Relaxed crystal structures

Mo(PO4)N (P4/n), relaxed in r2SCAN+rVV10:
{"group": "P4/n", "origin": 2, "cell": {"a": 6.29, "c": 4.213}, "sites": [["Mo", "2c", 0.25, 0.25, 0.2163], ["N", "2c", 0.25, 0.25, 0.8243], ["P", "2b", 0.25, 0.75, 0.5], ["O", "8g", 0.29, 0.5565, 0.2888]]}

MoNO2F5 (P1), relaxed in r2SCAN+rVV10:
{"group": "P1", "cell": {"a": 4.918, "b": 5.065, "c": 4.94, "alpha": 92.44, "beta": 95.19, "gamma": 98.87}, "sites": [["Mo", "1a", 0.033, 0.028, 0.99], ["O", "1a", 0.3127, 0.2221, 0.9027], ["F", "1a", 0.6665, 0.7865, 0.0965], ["F", "1a", 0.8896, 0.2911, 0.1836], ["F", "1a", 0.1809, 0.9287, 0.3243], ["F", "1a", 0.0858, 0.7029, 0.8312], ["F", "1a", 0.786, 0.0677, 0.6892], ["N", "1a", 0.6617, 0.6128, 0.431], ["O", "1a", 0.4507, 0.5192, 0.4482]]}

MoNO2F5 (P1), relaxed in r2SCANh:
{"group": "P1", "cell": {"a": 5.057, "b": 5.212, "c": 5.045, "alpha": 92.28, "beta": 94.21, "gamma": 97.9}, "sites": [["Mo", "1a", 0.033, 0.028, 0.99], ["O", "1a", 0.2976, 0.2168, 0.8986], ["F", "1a", 0.6844, 0.7905, 0.1047], ["F", "1a", 0.8859, 0.2803, 0.1795], ["F", "1a", 0.1796, 0.9314, 0.3131], ["F", "1a", 0.0922, 0.7149, 0.8351], ["F", "1a", 0.7918, 0.0619, 0.7007], ["N", "1a", 0.6736, 0.6185, 0.4264], ["O", "1a", 0.4693, 0.5322, 0.4413]]}

(NO2)MoOF5 (Cm), relaxed in r2SCAN+rVV10:
{"group": "Cm", "cell": {"a": 6.741, "b": 6.778, "c": 5.543, "beta": 90.91}, "sites": [["Mo", "2a", 0.022, 0, 0.027], ["O", "2a", 0.1996, 0, 0.2449], ["F", "2a", 0.8178, 0, 0.7635], ["F", "2a", 0.1967, 0, 0.7659], ["F", "2a", 0.8076, 0, 0.2405], ["F", "4b", -0.0015, 0.2739, 0.0068], ["N", "2a", 0.5191, 0, 0.5252], ["O", "4b", 0.5154, 0.1644, 0.5228]]}

MoNOF7 (P1), relaxed in r2SCAN+rVV10:
{"group": "P1", "cell": {"a": 4.807, "b": 5.117, "c": 5.117, "alpha": 77.24, "beta": 93.14, "gamma": 88.18}, "sites": [["Mo", "1a", 0, 0, 0], ["F", "1a", 0.2264, 0.1229, 0.2469], ["F", "1a", 0.2284, 0.2253, 0.7773], ["F", "1a", 0.7807, 0.2922, 0.0429], ["F", "1a", 0.0914, 0.6935, 0.2762], ["F", "1a", 0.6566, 0.8347, 0.0618], ["F", "1a", 0.1225, 0.7559, 0.8067], ["F", "1a", 0.7768, 0.1071, 0.6453], ["N", "1a", 0.5658, 0.477, 0.4748], ["O", "1a", 0.5997, 0.6129, 0.605]]}

MoNOF7 (R3m), relaxed in r2SCAN+rVV10:
{"group": "R3m", "cell": {"a": 6.983, "c": 9.299}, "sites": [["Mo", "3a", 0, 0, 0], ["F", "3a", 0, 0, 0.1989], ["F", "9b", 0.1507, 0.8493, 0.0466], ["F", "9b", 0.8828, 0.1172, 0.863], ["N", "3a", 0, 0, 0.4923], ["O", "3a", 0, 0, 0.607]]}

MoNOF7 (Cm), relaxed in r2SCAN+rVV10:
{"group": "Cm", "cell": {"a": 6.403, "b": 7.237, "c": 6.243, "beta": 91.19}, "sites": [["Mo", "2a", 0, 0, 0], ["F", "2a", 0.2844, 0, -0.0019], ["F", "2a", 0.7135, 0, -0.0008], ["F", "4b", -0.0009, 0.1806, 0.2046], ["F", "4b", -0.0098, 0.1772, 0.7903], ["F", "2a", 0.2895, 0, 0.4837], ["N", "2a", 0.5234, 0, 0.5761], ["O", "2a", 0.6364, 0, 0.4418]]}

MoNOF7 (P-1), relaxed in r2SCAN+rVV10:
{"group": "P-1", "cell": {"a": 7.066, "b": 7.198, "c": 4.926, "alpha": 91.02, "beta": 94.67, "gamma": 91.89}, "sites": [["Mo", "2i", 0.7653, 0.2844, -0.0378], ["F", "2i", 0.9936, 0.3376, 0.1779], ["F", "2i", 0.9476, 0.2426, 0.7157], ["F", "2i", 0.7259, 0.5074, 0.1391], ["F", "2i", 0.8162, 0.054, 0.1239], ["F", "2i", 0.5312, 0.2342, 0.0952], ["F", "2i", 0.6367, 0.0966, 0.6944], ["F", "2i", 0.6646, 0.4252, 0.6766], ["N", "2i", 0.2108, 0.1246, 0.4405], ["O", "2i", 0.3169, 0.2288, 0.51]]}
